Relaxed structures: P6/mmm NbAu2(10-10) on Pmc21 AlGaN2(010) [wurtzite (10-10)]

8 cells of NbAu2(10-10) on 6 of AlGaN2(010), with [2-423] along [100]; the film is strained by −2.2% and −3.6% in the plane and +2.9% along its normal. The learned potential PET-MAD placed the film on the substrate, for up to three pairs of terminations. DFT then relaxed up to 6 Å on each side of the interface, with the rest of the substrate held and the rest of the film rigid, and the same atoms of each slab alone.

The interface (48 Al, 48 Au, 48 Ga, 96 N and 24 Nb atoms), relaxed in r2SCAN+rVV10:
264
Lattice="-9.4244 0 0 -3.1415 -10.1755 0 0 0 48" pbc="T T F"
N -9.424 -8.211 7.458
N -6.283 -8.211 7.458
N -3.141 -8.211 7.458
N -9.424 -3.123 7.458
N -6.283 -3.123 7.458
N -3.141 -3.123 7.458
Ga -9.425 -10.006 7.671
Ga -6.283 -10.006 7.671
Ga -3.142 -10.006 7.671
Ga -9.425 -4.918 7.671
Ga -6.283 -4.918 7.671
Ga -3.142 -4.918 7.671
Al -10.994 -7.644 8.22
Al -7.853 -7.644 8.22
Al -4.711 -7.644 8.22
Al -7.853 -2.557 8.22
Al -4.711 -2.557 8.22
Al -1.57 -2.557 8.22
N -10.995 -5.753 8.327
N -7.853 -5.753 8.327
N -4.712 -5.753 8.327
N -7.853 -0.666 8.327
N -4.712 -0.666 8.327
N -1.57 -0.666 8.327
Al -10.995 -10.164 10.146
Al -7.854 -10.164 10.146
Al -4.712 -10.164 10.146
N -10.995 -8.281 10.062
N -7.854 -8.281 10.062
N -4.713 -8.281 10.062
Al -7.854 -5.076 10.146
Al -4.712 -5.076 10.146
Al -1.571 -5.076 10.146
N -7.854 -3.193 10.062
N -4.713 -3.193 10.062
N -1.571 -3.193 10.062
Ga -9.425 -7.645 10.99
Ga -6.283 -7.645 10.99
Ga -3.142 -7.645 10.99
N -9.425 -5.677 10.971
N -6.283 -5.677 10.971
N -3.142 -5.677 10.971
Ga -9.425 -2.558 10.99
Ga -6.283 -2.558 10.99
Ga -3.142 -2.558 10.99
N -9.425 -0.589 10.971
N -6.283 -0.589 10.971
N -3.142 -0.589 10.971
Ga -9.424 -10.173 12.829
Ga -6.283 -10.173 12.829
Ga -3.142 -10.173 12.829
Ga -9.424 -5.086 12.829
Ga -6.283 -5.086 12.829
Ga -3.142 -5.086 12.829
N -9.424 -8.212 12.858
N -6.283 -8.212 12.858
N -3.142 -8.212 12.858
N -9.424 -3.124 12.858
N -6.283 -3.124 12.858
N -3.141 -3.124 12.858
Al -10.995 -7.631 13.73
Al -7.854 -7.631 13.73
Al -4.712 -7.631 13.73
Al -7.854 -2.544 13.73
Al -4.712 -2.544 13.73
Al -1.571 -2.544 13.73
N -10.995 -5.743 13.768
N -7.854 -5.743 13.768
N -4.712 -5.743 13.768
N -7.854 -0.655 13.768
N -4.712 -0.655 13.768
N -1.571 -0.655 13.768
N -10.995 -8.287 15.496
N -7.854 -8.287 15.496
N -4.712 -8.287 15.496
Al -7.854 -5.088 15.533
Al -4.712 -5.088 15.533
Al -1.571 -5.088 15.533
N -7.854 -3.199 15.496
N -4.712 -3.199 15.496
N -1.571 -3.199 15.496
Al -7.854 0 15.533
Al -4.712 0 15.533
Al -1.571 0 15.533
Ga -9.424 -7.629 16.434
Ga -6.283 -7.629 16.434
Ga -3.142 -7.629 16.434
N -9.424 -5.668 16.405
N -6.283 -5.668 16.405
N -3.142 -5.668 16.405
Ga -9.424 -2.542 16.434
Ga -6.283 -2.542 16.434
Ga -3.142 -2.542 16.434
N -9.424 -0.58 16.405
N -6.283 -0.58 16.405
N -3.141 -0.58 16.405
Ga -9.424 -10.173 18.265
Ga -6.283 -10.173 18.265
Ga -3.142 -10.173 18.265
N -9.424 -8.212 18.294
N -6.283 -8.212 18.294
N -3.142 -8.212 18.294
Ga -9.424 -5.086 18.265
Ga -6.283 -5.086 18.265
Ga -3.142 -5.086 18.265
N -9.424 -3.124 18.294
N -6.283 -3.124 18.294
N -3.141 -3.124 18.294
Al -10.995 -7.631 19.166
Al -7.854 -7.631 19.166
Al -4.712 -7.631 19.166
N -10.995 -5.743 19.203
N -7.854 -5.743 19.203
N -4.712 -5.743 19.203
Al -7.854 -2.544 19.166
Al -4.712 -2.544 19.166
Al -1.571 -2.544 19.166
N -7.854 -0.655 19.203
N -4.712 -0.655 19.203
N -1.571 -0.655 19.203
N -10.995 -8.287 20.931
N -7.854 -8.287 20.931
N -4.712 -8.287 20.931
N -7.854 -3.199 20.931
N -4.712 -3.199 20.931
N -1.571 -3.199 20.931
Al -7.854 -5.088 20.968
Al -4.712 -5.088 20.968
Al -1.571 -5.088 20.968
Al -7.854 0 20.968
Al -4.712 0 20.968
Al -1.571 0 20.968
N -9.424 -5.668 21.84
N -6.283 -5.668 21.84
N -3.142 -5.668 21.84
N -9.424 -0.58 21.84
N -6.283 -0.58 21.84
N -3.141 -0.58 21.84
Ga -9.424 -7.629 21.869
Ga -6.283 -7.629 21.869
Ga -3.142 -7.629 21.869
Ga -9.424 -2.542 21.869
Ga -6.283 -2.542 21.869
Ga -3.142 -2.542 21.869
Ga -12.559 -10.162 23.692
Ga -9.404 -10.17 23.701
N -9.412 -8.215 23.714
N -6.28 -8.224 23.703
N -3.132 -8.206 23.724
Ga -9.443 -5.085 23.697
Ga -6.266 -5.085 23.699
Ga -3.146 -5.093 23.734
N -9.423 -3.126 23.704
N -6.292 -3.126 23.716
N -3.154 -3.136 23.728
Ga -3.155 -0.007 23.696
Al -10.972 -7.617 24.584
Al -7.842 -7.641 24.59
Al -4.72 -7.621 24.566
N -7.856 -5.748 24.567
Al -4.732 -2.565 24.605
Al -1.567 -2.57 24.576
Al -7.861 -2.514 24.571
N -1.57 -0.677 24.605
N -7.841 -0.628 24.637
N -11.004 -5.737 24.7
N -4.709 -5.739 24.708
N -4.709 -0.674 24.67
N -7.814 -8.354 26.324
N -10.934 -8.263 26.339
N -4.744 -8.313 26.296
Al -7.856 -5.048 26.293
N -7.889 -3.154 26.317
N -1.535 -3.24 26.319
Al -1.616 -0.021 26.339
Al -10.935 -10.152 26.403
N -4.79 -3.25 26.357
Al -10.928 -5.123 26.529
Al -4.683 -0.036 26.466
Al -4.806 -5.134 26.551
Ga -3.133 -7.751 27.232
N -9.418 -0.518 27.243
Ga -6.303 -7.629 27.299
N -9.299 -5.663 27.271
N -6.433 -5.714 27.274
Ga -3.171 -2.751 27.256
N -3.099 -0.713 27.315
Ga -9.356 -7.643 27.359
Ga -9.43 -2.591 27.358
Ga -6.331 -2.614 27.393
N -6.266 -0.575 27.359
N -3.162 -5.608 27.619
Nb -3.457 -9.844 29.01
Nb -8.011 -5.732 29.087
Nb -2.578 -1.147 29.234
Nb -6.409 -0.587 29.4
Nb -3.04 -4.339 29.462
Nb -3.419 -6.874 29.62
Au -5.819 -8.134 29.69
Au -9.991 -3.276 29.707
Nb -8.686 -8.096 29.915
Nb -7.196 -3.174 29.857
Au -10.377 -5.906 30.73
Au -5.589 -5.365 30.691
Au -4.652 -2.615 30.688
Au -11.231 -8.651 30.827
Au -7.191 -10.126 30.96
Au -8.814 -1.169 30.95
Au -2.298 -3.042 32.09
Au -4.18 -8.041 32.158
Au -3.261 -5.525 32.225
Au -1.691 -0.448 32.191
Au -8.237 -6.845 32.251
Au -7.695 -4.296 32.252
Au -6.67 -1.812 32.326
Au -9.222 -9.355 32.391
Nb -11.726 -9.976 33.597
Nb -6.59 -8.768 33.597
Nb -10.949 -7.441 33.586
Nb -5.804 -6.189 33.619
Nb -10.141 -4.922 33.611
Nb -4.992 -3.69 33.589
Nb -9.345 -2.357 33.596
Nb -4.206 -1.145 33.612
Au -9.145 -9.373 34.978
Au -4.04 -8.101 34.978
Au -8.359 -6.829 34.978
Au -3.255 -5.557 34.978
Au -7.574 -4.285 34.978
Au -2.469 -3.013 34.978
Au -6.789 -1.742 34.978
Au -1.684 -0.47 34.978
Au -6.986 -10.008 36.368
Au -11.305 -8.736 36.368
Au -6.2 -7.464 36.368
Au -10.52 -6.192 36.368
Au -5.415 -4.92 36.368
Au -9.734 -3.648 36.368
Au -4.629 -2.377 36.368
Au -8.949 -1.105 36.368
Nb -4.435 -9.373 37.752
Nb -8.754 -8.102 37.752
Nb -3.649 -6.83 37.752
Nb -7.969 -5.558 37.752
Nb -2.864 -4.286 37.752
Nb -7.184 -3.014 37.752
Nb -2.079 -1.742 37.752
Nb -6.398 -0.47 37.752
Au -6.988 -10.008 39.081
Au -11.308 -8.736 39.081
Au -6.203 -7.464 39.081
Au -10.522 -6.192 39.081
Au -5.418 -4.92 39.081
Au -9.737 -3.649 39.081
Au -4.632 -2.377 39.081
Au -8.952 -1.105 39.081
Au -9.146 -9.357 40.535
Au -4.041 -8.085 40.535
Au -8.361 -6.813 40.535
Au -3.256 -5.542 40.535
Au -7.575 -4.27 40.535
Au -2.47 -2.998 40.535
Au -6.79 -1.726 40.535
Au -1.685 -0.454 40.535

The strained slab of P6/mmm NbAu2(10-10) alone (48 Au and 24 Nb atoms), relaxed in r2SCAN+rVV10:
72
Lattice="-9.4244 0 0 -3.1415 -10.1755 0 0 0 25.6" pbc="T T F"
Au -6.238 -7.479 6.903
Au -9.672 -3.634 6.924
Nb -4.362 -9.253 7.797
Nb -8.78 -8.008 7.801
Nb -3.66 -6.909 7.788
Nb -7.94 -5.55 7.804
Nb -2.842 -4.157 7.79
Nb -7.121 -3.035 7.803
Nb -2.117 -1.814 7.794
Nb -6.392 -0.461 7.82
Au -6.919 -9.803 8.701
Au -8.996 -1.265 8.711
Au -11.293 -8.72 8.832
Au -10.461 -5.983 8.8
Au -5.442 -5.064 8.821
Au -4.612 -2.334 8.84
Au -9.109 -9.35 10.339
Au -4.136 -8.039 10.3
Au -8.25 -6.83 10.291
Au -3.235 -5.533 10.347
Au -7.669 -4.232 10.287
Au -2.347 -3.022 10.3
Au -6.802 -1.713 10.344
Au -1.674 -0.443 10.32
Nb -11.695 -9.973 11.653
Nb -6.578 -8.717 11.664
Nb -10.898 -7.443 11.66
Nb -5.8 -6.152 11.661
Nb -10.11 -4.908 11.664
Nb -5.012 -3.623 11.658
Nb -9.333 -2.348 11.667
Nb -4.215 -1.087 11.654
Au -9.133 -9.348 13.036
Au -4.028 -8.076 13.036
Au -8.348 -6.804 13.036
Au -3.243 -5.532 13.036
Au -7.562 -4.26 13.036
Au -2.457 -2.988 13.036
Au -6.777 -1.716 13.036
Au -1.672 -0.444 13.036
Au -6.974 -9.982 14.425
Au -11.293 -8.711 14.425
Au -6.188 -7.439 14.425
Au -10.508 -6.167 14.425
Au -5.403 -4.895 14.425
Au -9.723 -3.623 14.425
Au -4.618 -2.351 14.425
Au -8.937 -1.079 14.425
Nb -4.423 -9.348 15.81
Nb -8.742 -8.076 15.81
Nb -3.638 -6.804 15.81
Nb -7.957 -5.532 15.81
Nb -2.852 -4.26 15.81
Nb -7.172 -2.988 15.81
Nb -2.067 -1.716 15.81
Nb -6.386 -0.444 15.81
Au -6.976 -9.983 17.138
Au -11.296 -8.711 17.138
Au -6.191 -7.439 17.138
Au -10.511 -6.167 17.138
Au -5.406 -4.895 17.138
Au -9.725 -3.623 17.138
Au -4.62 -2.351 17.138
Au -8.94 -1.079 17.138
Au -9.134 -9.332 18.592
Au -4.029 -8.06 18.592
Au -8.349 -6.788 18.592
Au -3.244 -5.516 18.592
Au -7.563 -4.244 18.592
Au -2.458 -2.972 18.592
Au -6.778 -1.7 18.592
Au -1.673 -0.428 18.592

The interface (48 Al, 48 Au, 48 Ga, 96 N and 24 Nb atoms), relaxed in r2SCAN+rVV10:
264
Lattice="-9.4244 0 0 -3.1415 -10.1755 0 0 0 46.08" pbc="T T F"
N -9.424 -8.211 6.529
N -6.283 -8.211 6.529
N -3.141 -8.211 6.529
N -9.424 -3.123 6.529
N -6.283 -3.123 6.529
N -3.141 -3.123 6.529
Ga -9.425 -10.006 6.743
Ga -6.283 -10.006 6.743
Ga -3.142 -10.006 6.743
Ga -9.425 -4.918 6.743
Ga -6.283 -4.918 6.743
Ga -3.142 -4.918 6.743
Al -10.994 -7.644 7.292
Al -7.853 -7.644 7.292
Al -4.711 -7.644 7.292
Al -7.853 -2.557 7.292
Al -4.711 -2.557 7.292
Al -1.57 -2.557 7.292
N -10.995 -5.753 7.398
N -7.853 -5.753 7.398
N -4.712 -5.753 7.398
N -7.853 -0.666 7.398
N -4.712 -0.666 7.398
N -1.57 -0.666 7.398
N -10.995 -8.281 9.133
N -7.854 -8.281 9.133
N -4.713 -8.281 9.133
N -7.854 -3.193 9.133
N -4.713 -3.193 9.133
N -1.571 -3.193 9.133
Al -10.995 -10.164 9.217
Al -7.854 -10.164 9.217
Al -4.712 -10.164 9.217
Al -7.854 -5.076 9.217
Al -4.712 -5.076 9.217
Al -1.571 -5.076 9.217
N -9.425 -5.677 10.043
N -6.283 -5.677 10.043
N -3.142 -5.677 10.043
N -9.425 -0.589 10.043
N -6.283 -0.589 10.043
N -3.142 -0.589 10.043
Ga -9.425 -7.645 10.061
Ga -6.283 -7.645 10.061
Ga -3.142 -7.645 10.061
Ga -9.425 -2.558 10.061
Ga -6.283 -2.558 10.061
Ga -3.142 -2.558 10.061
Ga -9.424 -10.173 11.901
Ga -6.283 -10.173 11.901
Ga -3.142 -10.173 11.901
N -9.424 -8.212 11.93
N -6.283 -8.212 11.93
N -3.142 -8.212 11.93
Ga -9.424 -5.086 11.901
Ga -6.283 -5.086 11.901
Ga -3.142 -5.086 11.901
N -9.424 -3.124 11.93
N -6.283 -3.124 11.93
N -3.141 -3.124 11.93
Al -10.995 -7.631 12.802
Al -7.854 -7.631 12.802
Al -4.712 -7.631 12.802
N -10.995 -5.743 12.839
N -7.854 -5.743 12.839
N -4.712 -5.743 12.839
Al -7.854 -2.544 12.802
Al -4.712 -2.544 12.802
Al -1.571 -2.544 12.802
N -7.854 -0.655 12.839
N -4.712 -0.655 12.839
N -1.571 -0.655 12.839
N -10.995 -8.287 14.567
N -7.854 -8.287 14.567
N -4.712 -8.287 14.567
Al -7.854 -5.088 14.604
Al -4.712 -5.088 14.604
Al -1.571 -5.088 14.604
N -7.854 -3.199 14.567
N -4.712 -3.199 14.567
N -1.571 -3.199 14.567
Al -7.854 0 14.604
Al -4.712 0 14.604
Al -1.571 0 14.604
Ga -9.424 -7.629 15.505
Ga -6.283 -7.629 15.505
Ga -3.142 -7.629 15.505
N -9.424 -5.668 15.476
N -6.283 -5.668 15.476
N -3.142 -5.668 15.476
Ga -9.424 -2.542 15.505
Ga -6.283 -2.542 15.505
Ga -3.142 -2.542 15.505
N -9.424 -0.58 15.476
N -6.283 -0.58 15.476
N -3.141 -0.58 15.476
Ga -9.424 -10.173 17.336
Ga -6.283 -10.173 17.336
Ga -3.142 -10.173 17.336
Ga -9.424 -5.086 17.336
Ga -6.283 -5.086 17.336
Ga -3.142 -5.086 17.336
N -9.424 -8.212 17.365
N -6.283 -8.212 17.365
N -3.142 -8.212 17.365
N -9.424 -3.124 17.365
N -6.283 -3.124 17.365
N -3.141 -3.124 17.365
Al -10.995 -7.631 18.237
Al -7.854 -7.631 18.237
Al -4.712 -7.631 18.237
Al -7.854 -2.544 18.237
Al -4.712 -2.544 18.237
Al -1.571 -2.544 18.237
N -10.995 -5.743 18.274
N -7.854 -5.743 18.274
N -4.712 -5.743 18.274
N -7.854 -0.655 18.274
N -4.712 -0.655 18.274
N -1.571 -0.655 18.274
N -10.995 -8.287 20.002
N -7.854 -8.287 20.002
N -4.712 -8.287 20.002
Al -7.854 -5.088 20.039
Al -4.712 -5.088 20.039
Al -1.571 -5.088 20.039
N -7.854 -3.199 20.002
N -4.712 -3.199 20.002
N -1.571 -3.199 20.002
Al -7.854 0 20.039
Al -4.712 0 20.039
Al -1.571 0 20.039
Ga -9.424 -7.629 20.94
Ga -6.283 -7.629 20.94
Ga -3.142 -7.629 20.94
N -9.424 -5.668 20.911
N -6.283 -5.668 20.911
N -3.142 -5.668 20.911
Ga -9.424 -2.542 20.94
Ga -6.283 -2.542 20.94
Ga -3.142 -2.542 20.94
N -9.424 -0.58 20.911
N -6.283 -0.58 20.911
N -3.141 -0.58 20.911
Ga -9.422 -10.17 22.774
Ga -3.14 -10.166 22.759
N -9.422 -8.211 22.811
N -6.28 -8.224 22.789
N -3.142 -8.214 22.789
Ga -9.424 -5.095 22.779
Ga -6.28 -5.083 22.761
Ga -3.15 -5.084 22.769
N -9.422 -3.134 22.787
N -6.286 -3.121 22.789
N -3.144 -3.122 22.806
Ga -3.137 -0.005 22.774
Al -4.715 -7.621 23.649
Al -11.008 -7.623 23.663
Al -7.835 -7.628 23.672
N -11.013 -5.738 23.701
N -7.839 -5.743 23.681
N -4.717 -5.735 23.696
Al -7.858 -2.538 23.654
Al -4.726 -2.542 23.665
Al -1.556 -2.55 23.658
N -4.712 -0.652 23.712
N -1.55 -0.664 23.699
N -7.866 -0.647 23.706
N -11.011 -8.303 25.442
N -4.715 -8.323 25.389
N -7.846 -3.193 25.407
N -4.753 -3.229 25.439
N -1.545 -3.21 25.433
Al -7.844 -10.171 25.502
N -7.821 -8.298 25.457
Al -7.8 -5.093 25.469
Al -4.753 -5.125 25.506
Al -1.596 -5.103 25.494
Al -7.832 -0.005 25.476
Al -1.567 -0.01 25.463
N -9.406 -5.673 26.174
N -3.119 -0.663 26.232
Ga -9.416 -7.59 26.285
N -3.172 -5.756 26.29
N -6.288 -5.713 26.342
Ga -3.152 -2.576 26.259
N -6.277 -0.587 26.295
Ga -3.169 -7.681 26.385
Ga -6.259 -7.594 26.398
Ga -9.401 -2.624 26.44
Ga -6.292 -2.533 26.392
N -9.414 -0.6 26.428
Au -9.266 -4.62 28.114
Au -9.739 -9.954 28.343
Au -3.861 -5.812 28.407
Au -2.835 -0.634 28.375
Nb -9.354 -0.353 28.408
Au -4.827 -8.369 28.493
Au -7.467 -2.504 28.624
Au -9.224 -7.29 28.719
Au -3.186 -3.263 28.657
Nb -6.571 -6.569 29.733
Nb -11.731 -7.968 29.845
Nb -10.126 -2.622 29.845
Nb -7.361 -8.986 29.94
Nb -5.653 -3.999 29.974
Nb -5.08 -1.533 29.99
Nb -10.996 -5.366 30.059
Au -8.33 -4.644 30.853
Au -9.966 -9.726 31.085
Au -2.466 -0.828 31.054
Au -4.809 -8.501 31.244
Au -4.079 -5.967 31.153
Au -7.659 -2.084 31.294
Au -9.156 -7.154 31.374
Au -3.224 -3.391 31.377
Au -12.067 -9.126 32.65
Au -6.282 -5.272 32.585
Au -10.388 -4.061 32.615
Au -4.642 -0.195 32.607
Au -6.968 -7.84 32.675
Au -11.382 -6.549 32.678
Au -5.452 -2.734 32.674
Au -9.833 -1.455 32.659
Nb -5.238 -9.741 34.015
Nb -9.558 -8.469 34.015
Nb -4.453 -7.197 34.015
Nb -8.772 -5.925 34.015
Nb -3.667 -4.653 34.015
Nb -7.987 -3.381 34.015
Nb -2.882 -2.109 34.015
Nb -7.202 -0.837 34.015
Au -12.11 -9.105 35.359
Au -7.005 -7.833 35.359
Au -11.324 -6.561 35.359
Au -6.219 -5.289 35.359
Au -10.539 -4.017 35.359
Au -5.434 -2.745 35.359
Au -9.754 -1.473 35.359
Au -4.649 -0.201 35.359
Au -9.948 -9.731 36.776
Au -4.843 -8.459 36.776
Au -9.162 -7.187 36.776
Au -4.057 -5.915 36.776
Au -8.377 -4.644 36.776
Au -3.272 -3.372 36.776
Au -7.592 -2.1 36.776
Au -2.487 -0.828 36.776
Nb -7.401 -9.098 38.12
Nb -11.72 -7.826 38.12
Nb -6.615 -6.554 38.12
Nb -10.935 -5.282 38.12
Nb -5.83 -4.011 38.12
Nb -10.149 -2.739 38.12
Nb -5.044 -1.467 38.12
Nb -9.364 -0.195 38.12
Au -9.952 -9.735 39.541
Au -4.847 -8.463 39.541
Au -9.166 -7.191 39.541
Au -4.062 -5.919 39.541
Au -8.381 -4.647 39.541
Au -3.276 -3.375 39.541
Au -7.596 -2.103 39.541
Au -2.491 -0.832 39.541

The strained slab of P6/mmm NbAu2(10-10) alone (48 Au and 24 Nb atoms), relaxed in r2SCAN+rVV10:
72
Lattice="-9.4244 0 0 -3.1415 -10.1755 0 0 0 25.6" pbc="T T F"
Au -9.951 -9.691 7.217
Au -4.849 -8.419 7.217
Au -9.165 -7.148 7.217
Au -4.059 -5.876 7.217
Au -8.38 -4.604 7.217
Au -3.276 -3.332 7.216
Au -7.596 -2.059 7.216
Au -2.489 -0.788 7.216
Nb -7.399 -9.056 8.675
Nb -11.718 -7.784 8.675
Nb -6.613 -6.511 8.675
Nb -10.933 -5.24 8.674
Nb -5.828 -3.968 8.675
Nb -10.148 -2.696 8.675
Nb -5.043 -1.424 8.674
Nb -9.362 -0.152 8.674
Au -9.951 -9.691 9.998
Au -4.846 -8.419 9.998
Au -9.166 -7.147 9.998
Au -4.061 -5.875 9.999
Au -8.38 -4.603 9.998
Au -3.275 -3.331 9.998
Au -7.595 -2.059 9.998
Au -2.49 -0.787 9.998
Au -12.111 -9.057 11.438
Au -7.006 -7.785 11.438
Au -11.326 -6.513 11.438
Au -6.221 -5.241 11.438
Au -10.541 -3.969 11.438
Au -5.436 -2.697 11.438
Au -9.755 -1.425 11.438
Au -4.65 -0.153 11.438
Nb -5.239 -9.693 12.805
Nb -9.559 -8.421 12.805
Nb -4.454 -7.149 12.805
Nb -8.773 -5.877 12.805
Nb -3.668 -4.605 12.805
Nb -7.988 -3.333 12.805
Nb -2.883 -2.061 12.805
Nb -7.203 -0.789 12.805
Au -12.111 -9.057 14.148
Au -7.006 -7.785 14.148
Au -11.325 -6.513 14.148
Au -6.22 -5.241 14.148
Au -10.54 -3.969 14.148
Au -5.435 -2.697 14.148
Au -9.755 -1.425 14.148
Au -4.65 -0.153 14.148
Au -9.949 -9.684 15.566
Au -4.844 -8.412 15.566
Au -9.163 -7.14 15.566
Au -4.058 -5.868 15.566
Au -8.378 -4.596 15.566
Au -3.273 -3.324 15.566
Au -7.593 -2.052 15.566
Au -2.488 -0.78 15.566
Nb -7.402 -9.051 16.909
Nb -11.721 -7.779 16.909
Nb -6.616 -6.507 16.909
Nb -10.936 -5.235 16.909
Nb -5.831 -3.963 16.909
Nb -10.15 -2.691 16.909
Nb -5.045 -1.419 16.909
Nb -9.365 -0.147 16.909
Au -9.953 -9.687 18.331
Au -4.848 -8.415 18.331
Au -9.168 -7.144 18.331
Au -4.063 -5.872 18.331
Au -8.382 -4.6 18.331
Au -3.277 -3.328 18.331
Au -7.597 -2.056 18.331
Au -2.492 -0.784 18.331
